Relaxed structures: Pnma AlO2H(100) on Fd-3m Si(100)

6 cells of AlO2H(100) on 5 of Si(100), with [010] along [01-3]; the film is strained by +1.0% and −1.5% in the plane and +0.2% along its normal. The learned potential PET-MAD placed the film on the substrate, for up to three pairs of terminations. DFT then relaxed up to 6 Å on each side of the interface, with the rest of the substrate held and the rest of the film rigid, and the same atoms of each slab alone.

The interface (48 Al, 58 H, 96 O and 85 Si atoms), relaxed in r2SCAN+rVV10:
287
Lattice="3.8403 7.6806 0 -7.6806 3.8403 0 0 0 56" pbc="T T F"
H -1.917 1.659 6.661
H -5.758 5.5 6.661
H -1.917 5.5 6.661
H 1.923 5.5 6.661
H -1.917 9.34 6.661
H -5.766 3.691 7.811
H -1.926 3.691 7.811
H -5.766 7.531 7.811
H -1.926 7.531 7.811
H 1.915 7.531 7.811
Si -1.92 2.223 8.034
Si -5.761 6.063 8.034
Si -1.92 6.063 8.034
Si 1.92 6.063 8.034
Si -1.92 9.904 8.034
Si -0.001 1.895 9.325
Si -3.842 5.736 9.325
Si -0.001 5.736 9.325
Si -3.842 9.576 9.325
Si -0.001 9.576 9.325
Si -3.84 3.818 10.682
Si 0 3.818 10.682
Si -3.84 7.658 10.682
Si 0 7.658 10.682
Si -3.84 11.498 10.682
Si -5.761 3.842 12.038
Si -1.921 3.842 12.038
Si 1.92 3.842 12.038
Si -1.921 7.683 12.038
Si 1.92 7.683 12.038
Si -1.92 1.92 13.393
Si -5.76 5.76 13.393
Si -1.92 5.76 13.393
Si 1.92 5.76 13.393
Si -1.92 9.601 13.393
Si -3.84 1.92 14.75
Si 0 1.92 14.75
Si -3.84 5.76 14.75
Si 0 5.76 14.75
Si -3.84 9.601 14.75
Si 0 0 16.108
Si -3.84 3.84 16.108
Si 0 3.84 16.108
Si -3.84 7.681 16.108
Si 0 7.681 16.108
Si -5.76 3.84 17.466
Si -1.92 3.84 17.466
Si 1.92 3.84 17.466
Si -1.92 7.681 17.466
Si 1.92 7.681 17.466
Si -1.92 1.92 18.824
Si -5.76 5.76 18.824
Si -1.92 5.76 18.824
Si 1.92 5.76 18.824
Si -1.92 9.601 18.824
Si -3.84 1.92 20.181
Si 0 1.92 20.181
Si -3.84 5.76 20.181
Si 0 5.76 20.181
Si -3.84 9.601 20.181
Si 0 0 21.539
Si -3.84 3.84 21.539
Si 0 3.84 21.539
Si -3.84 7.681 21.539
Si 0 7.681 21.539
Si -5.76 3.84 22.897
Si -1.92 3.84 22.897
Si 1.92 3.84 22.897
Si -1.92 7.681 22.897
Si 1.92 7.681 22.897
Si -1.92 1.92 24.255
Si -5.76 5.76 24.255
Si -1.92 5.76 24.255
Si 1.92 5.76 24.255
Si -1.92 9.601 24.255
Si -0.011 1.868 25.601
Si -3.829 2.014 25.634
Si -3.857 5.7 25.639
Si 0.01 5.833 25.579
Si -3.832 9.558 25.63
Si -0.03 3.866 26.825
Si 0.086 7.772 26.928
Si -3.812 7.596 26.969
Si -3.807 11.466 27.001
Si -3.852 3.867 27.157
Si 1.856 3.791 28.191
Si -1.835 7.707 28.235
Si -1.796 3.874 28.376
Si 1.969 7.715 28.376
Si -5.818 3.767 28.537
H -3.919 9.41 29.276
Si 1.378 5.665 29.471
Si -6.625 5.834 29.477
Si -1.061 5.885 29.472
Si -1.306 1.956 29.647
Si -2.472 9.407 29.703
H -2.459 3.933 30.77
O 1.872 5.271 31.063
O -3.163 4.418 31.23
O -6.4 6.248 31.243
O -1.428 6.343 31.167
O 3.524 7.526 31.398
O -0.226 9.521 31.403
H -3.3 10.911 31.522
H 0.65 9.118 31.574
H -5.598 5.828 31.749
H -0.613 6.183 31.775
Al -1.784 8.759 32.129
Al -0.535 1.561 32.163
Al -4.264 3.453 32.315
Al 0.886 4.165 32.273
Al -2.971 5.952 32.279
Al 2.132 6.693 32.302
O -0.66 3.336 32.698
O -3.215 7.711 32.656
O -4.63 5.26 32.769
O 0.489 5.905 32.818
O 1.765 8.416 32.776
O -2.027 10.442 32.789
O 0.505 1.115 33.698
O -3.277 3.018 33.748
O -2.019 5.517 33.733
O -5.802 7.496 33.666
O -0.785 8.131 33.677
O -4.57 9.986 33.704
Al -1.67 3.777 34.209
Al -5.596 5.741 34.249
Al -4.2 8.251 34.171
Al 0.803 8.934 34.228
Al -3.027 10.881 34.231
Al -0.485 6.404 34.266
H -0.576 1.621 34.706
H -1.843 8.693 34.679
H -4.416 3.583 34.78
H 0.732 4.237 34.79
H -3.147 6.069 34.77
H 1.951 6.732 34.782
O -1.411 2.056 35.073
O -5.265 3.998 35.095
O -0.127 4.61 35.095
O -3.973 6.532 35.079
O 1.125 7.183 35.096
O -2.691 9.095 35.058
O -2.327 4.117 36.081
O -6.167 6.037 36.081
O -1.047 6.678 36.081
O -4.887 8.598 36.081
O 0.233 9.238 36.081
O -3.607 11.158 36.081
H 0.663 2.607 36.435
H -3.178 4.527 36.435
H 1.943 5.167 36.435
H -1.897 7.087 36.435
H 3.223 7.727 36.435
H -0.617 9.647 36.435
Al -2.015 2.357 36.919
Al -5.856 4.277 36.919
Al -0.735 4.917 36.919
Al -4.576 6.838 36.919
Al 0.545 7.478 36.919
Al -3.296 9.398 36.919
O -0.429 3.163 37.445
O -4.269 5.083 37.445
O 0.851 5.723 37.445
O -2.989 7.643 37.445
O 2.131 8.283 37.445
O -1.709 10.204 37.445
O -2.988 2.849 38.417
O -6.828 4.769 38.417
O -1.708 5.409 38.417
O -5.548 7.329 38.417
O -0.428 7.969 38.417
O -4.268 9.889 38.417
Al 0.547 2.682 38.942
Al -3.293 4.602 38.942
Al 1.827 5.242 38.942
Al -2.013 7.162 38.942
Al 3.107 7.802 38.942
Al -0.733 9.722 38.942
H -1.892 2.292 39.421
H -5.733 4.213 39.421
H -0.612 4.853 39.421
H -4.453 6.773 39.421
H 0.668 7.413 39.421
H -3.173 9.333 39.421
O -1.044 1.883 39.778
O -4.884 3.803 39.778
O 0.236 4.443 39.778
O -3.604 6.363 39.778
O 1.516 7.003 39.778
O -2.324 8.924 39.778
O 1.14 2.388 40.779
O -2.7 4.308 40.779
O 2.42 4.948 40.779
O -1.42 6.868 40.779
O 3.7 7.508 40.779
O -0.14 9.428 40.779
H -1.854 3.897 41.14
H -5.694 5.817 41.14
H -0.574 6.457 41.14
H -4.414 8.377 41.14
H 0.706 9.017 41.14
H -3.134 10.938 41.14
Al -0.448 1.587 41.616
Al -4.288 3.507 41.616
Al 0.833 4.147 41.616
Al -3.008 6.067 41.616
Al 2.113 6.707 41.616
Al -1.728 8.627 41.616
O -0.751 3.339 42.142
O -4.592 5.259 42.142
O 0.529 5.899 42.142
O -3.312 7.819 42.142
O 1.809 8.459 42.142
O -2.032 10.38 42.142
O 0.529 1.102 43.112
O -3.312 3.022 43.112
O 1.809 3.663 43.112
O -2.031 5.583 43.112
O 3.089 6.223 43.112
O -0.751 8.143 43.112
Al -1.727 3.829 43.639
Al -5.567 5.749 43.639
Al -0.447 6.389 43.639
Al -4.287 8.31 43.639
Al 0.833 8.95 43.639
Al -3.007 10.87 43.639
H -0.569 1.66 44.122
H -4.409 3.58 44.122
H 0.711 4.221 44.122
H -3.129 6.141 44.122
H 1.991 6.781 44.122
H -1.849 8.701 44.122
O -1.419 2.069 44.478
O -5.259 3.989 44.478
O -0.139 4.629 44.478
O -3.979 6.549 44.478
O 1.141 7.189 44.478
O -2.699 9.109 44.478
O -2.323 4.125 45.482
O -6.163 6.045 45.482
O -1.043 6.685 45.482
O -4.883 8.605 45.482
O 0.238 9.245 45.482
O -3.603 11.166 45.482
H 0.673 2.626 45.816
H -3.167 4.546 45.816
H 1.954 5.186 45.816
H -1.887 7.106 45.816
H 3.234 7.746 45.816
H -0.607 9.666 45.816
Al -2.017 2.37 46.339
Al -5.858 4.29 46.339
Al -0.737 4.931 46.339
Al -4.577 6.851 46.339
Al 0.543 7.491 46.339
Al -3.297 9.411 46.339
O -0.427 3.175 46.82
O -4.267 5.095 46.82
O 0.853 5.735 46.82
O -2.987 7.655 46.82
O 2.133 8.296 46.82
O -1.707 10.216 46.82
O -2.952 2.838 47.847
O -6.793 4.758 47.847
O -1.672 5.398 47.847
O -5.513 7.319 47.847
O -0.392 7.958 47.847
O -4.233 9.879 47.847
Al 0.528 2.698 48.267
Al -3.312 4.618 48.267
Al 1.809 5.258 48.267
Al -2.032 7.178 48.267
Al 3.089 7.818 48.267
Al -0.752 9.738 48.267
O -0.769 1.748 49.28
H -1.634 2.179 49.331
O -4.61 3.668 49.28
H -5.474 4.099 49.331
O 0.511 4.308 49.28
H -0.354 4.739 49.331
O -3.33 6.228 49.28
H -4.194 6.659 49.331
O 1.791 6.868 49.28
H 0.926 7.299 49.331
O -2.05 8.788 49.28
H -2.914 9.219 49.331

The strained slab of Pnma AlO2H(100) alone (48 Al, 48 H and 96 O atoms), relaxed in r2SCAN+rVV10:
192
Lattice="3.8403 7.6806 0 -7.6806 3.8403 0 0 0 32" pbc="T T F"
H -2.364 3.895 6.816
H -4.953 8.379 6.767
O -3.175 4.294 7.143
O 1.934 4.936 7.134
H 0.295 8.946 7.062
O 0.738 2.337 7.192
H -6.079 5.741 7.173
H -0.929 6.371 7.206
O -1.798 6.802 7.198
O 3.301 7.452 7.191
O -0.559 9.382 7.178
H -3.512 10.863 7.156
Al -0.567 1.387 8.202
Al -4.412 3.307 8.194
Al 0.706 3.947 8.198
Al -3.126 5.875 8.198
Al 1.99 6.512 8.194
Al -1.85 8.423 8.197
O -0.915 3.16 8.625
O -4.754 5.081 8.643
O 0.361 5.725 8.646
O -3.476 7.642 8.628
O 1.636 8.285 8.621
O -2.202 10.204 8.626
O -3.447 2.827 9.636
O 1.676 3.469 9.639
O -2.166 5.383 9.639
O 2.948 6.027 9.638
O -0.891 7.95 9.645
O 0.39 0.906 9.65
Al -1.861 3.631 10.12
Al -5.705 5.556 10.133
Al -0.585 6.197 10.137
Al -4.421 8.116 10.121
Al 0.695 8.754 10.125
Al -3.146 10.673 10.129
H -0.717 1.455 10.665
H -4.555 3.378 10.668
H 0.564 4.024 10.666
H -3.277 5.938 10.666
H 1.85 6.575 10.67
H -1.988 8.498 10.668
O -1.564 1.879 10.984
O -5.402 3.799 10.988
O -0.282 4.444 10.988
O -4.121 6.364 10.987
O 1.006 7.002 10.989
O -2.835 8.922 10.986
O -2.468 3.94 11.987
O -6.308 5.86 11.987
O -1.188 6.5 11.987
O -5.028 8.42 11.987
O 0.092 9.06 11.987
O -3.748 10.98 11.987
H 0.522 2.429 12.341
H -3.319 4.349 12.341
H 1.802 4.989 12.341
H -2.039 6.909 12.341
H 3.082 7.549 12.341
H -0.758 9.469 12.341
Al -2.157 2.179 12.825
Al -5.997 4.099 12.825
Al -0.876 4.74 12.825
Al -4.717 6.66 12.825
Al 0.404 7.3 12.825
Al -3.437 9.22 12.825
O -0.57 2.985 13.351
O -4.41 4.905 13.351
O 0.71 5.545 13.351
O -3.13 7.465 13.351
O 1.99 8.106 13.351
O -1.85 10.026 13.351
O -3.129 2.671 14.323
O -6.97 4.591 14.323
O -1.849 5.231 14.323
O -5.69 7.151 14.323
O -0.569 7.791 14.323
O -4.409 9.711 14.323
Al 0.406 2.504 14.849
Al -3.435 4.424 14.849
Al 1.686 5.064 14.849
Al -2.155 6.984 14.849
Al 2.966 7.624 14.849
Al -0.874 9.544 14.849
H -2.034 2.115 15.327
H -5.874 4.035 15.327
H -0.753 4.675 15.327
H -4.594 6.595 15.327
H 0.527 7.235 15.327
H -3.314 9.155 15.327
O -1.185 1.705 15.685
O -5.025 3.625 15.685
O 0.095 4.265 15.685
O -3.745 6.186 15.685
O 1.375 6.826 15.685
O -2.465 8.746 15.685
O 0.999 2.21 16.686
O -2.841 4.13 16.686
O 2.279 4.77 16.686
O -1.561 6.69 16.686
O 3.559 7.33 16.686
O -0.281 9.25 16.686
H -1.995 3.719 17.046
H -5.835 5.639 17.046
H -0.715 6.279 17.046
H -4.555 8.2 17.046
H 0.565 8.84 17.046
H -3.275 10.76 17.046
Al -0.589 1.409 17.522
Al -4.429 3.329 17.522
Al 0.691 3.969 17.522
Al -3.149 5.889 17.522
Al 1.972 6.529 17.522
Al -1.869 8.449 17.522
O -0.893 3.161 18.049
O -4.733 5.081 18.049
O 0.387 5.721 18.049
O -3.453 7.642 18.049
O 1.668 8.282 18.049
O -2.173 10.202 18.049
O 0.388 0.924 19.019
O -3.453 2.845 19.019
O 1.668 3.485 19.019
O -2.173 5.405 19.019
O 2.948 6.045 19.019
O -0.892 7.965 19.019
Al -1.868 3.651 19.546
Al -5.708 5.572 19.546
Al -0.588 6.212 19.546
Al -4.428 8.132 19.546
Al 0.692 8.772 19.546
Al -3.148 10.692 19.546
H -0.71 1.482 20.029
H -4.551 3.403 20.029
H 0.57 4.043 20.029
H -3.27 5.963 20.029
H 1.85 6.603 20.029
H -1.99 8.523 20.029
O -1.56 1.891 20.385
O -5.401 3.811 20.385
O -0.28 4.451 20.385
O -4.12 6.371 20.385
O 1 7.011 20.385
O -2.84 8.931 20.385
O -2.464 3.947 21.388
O -6.304 5.867 21.388
O -1.184 6.507 21.388
O -5.024 8.428 21.388
O 0.096 9.068 21.388
O -3.744 10.988 21.388
H 0.532 2.448 21.723
H -3.308 4.368 21.723
H 1.812 5.008 21.723
H -2.028 6.928 21.723
H 3.093 7.568 21.723
H -0.748 9.488 21.723
Al -2.158 2.192 22.245
Al -5.999 4.113 22.245
Al -0.878 4.753 22.245
Al -4.719 6.673 22.245
Al 0.402 7.313 22.245
Al -3.439 9.233 22.245
O -0.568 2.997 22.726
O -4.409 4.917 22.726
O 0.712 5.558 22.726
O -3.128 7.478 22.726
O 1.992 8.118 22.726
O -1.848 10.038 22.726
O -3.094 2.66 23.753
O -6.934 4.58 23.753
O -1.813 5.221 23.753
O -5.654 7.141 23.753
O -0.533 7.781 23.753
O -4.374 9.701 23.753
Al 0.387 2.52 24.174
Al -3.453 4.44 24.174
Al 1.667 5.08 24.174
Al -2.173 7 24.174
Al 2.948 7.64 24.174
Al -0.893 9.561 24.174
O -0.911 1.57 25.186
H -1.775 2.001 25.238
O -4.751 3.49 25.186
H -5.615 3.921 25.238
O 0.37 4.13 25.186
H -0.495 4.561 25.238
O -3.471 6.05 25.186
H -4.335 6.481 25.238
O 1.65 6.69 25.186
H 0.785 7.121 25.238
O -2.191 8.61 25.186
H -3.055 9.041 25.238
